Relaxed crystal structures

Ni3Pb2S2 (I213), relaxed in PBE:
{"group": "I2_13", "cell": {"a": 8.108}, "sites": [["Ni", "12b", 0.2365, 0, 0.25], ["Pb", "8a", -0.0056, -0.0056, -0.0056], ["S", "8a", 0.2641, 0.2641, 0.2641]]}

NiS (P42/m), relaxed in PBE:
{"group": "P4_2/m", "cell": {"a": 6.112, "c": 6.286}, "sites": [["Ni", "2c", 0, 0.5, 0], ["Ni", "2e", 0, 0, 0.25], ["Ni", "4j", 0.4694, 0.2598, 0], ["S", "8k", 0.192, 0.3099, 0.2271]]}

KNi2S3 (R-3m), relaxed in PBE:
{"group": "R-3m", "cell": {"a": 6.685, "c": 19.522}, "sites": [["Ni", "3a", 0, 0, 0], ["Ni", "9e", 0.5, 0, 0], ["K", "6c", 0, 0, 0.1924], ["S", "18h", 0.1713, 0.8287, 0.0569]]}

TlNi2S3 (P-3m1), relaxed in PBE:
{"group": "P-3m1", "cell": {"a": 6.727, "c": 6.193}, "sites": [["Ni", "1a", 0, 0, 0], ["Ni", "3e", 0.5, 0, 0], ["Tl", "2d", "1/3", "2/3", 0.6235], ["S", "6i", 0.1711, 0.8289, 0.1777]]}

Tl2Ni3S4 (Fddd), relaxed in PBE:
{"group": "Fddd", "origin": 2, "cell": {"a": 5.816, "b": 10.11, "c": 26.566}, "sites": [["Ni", "8b", 0.125, 0.125, 0.625], ["Ni", "16g", 0.375, 0.375, 0.1254], ["Tl", "16g", 0.125, 0.125, 0.1992], ["S", "32h", 0.1225, 0.4584, 0.1792]]}
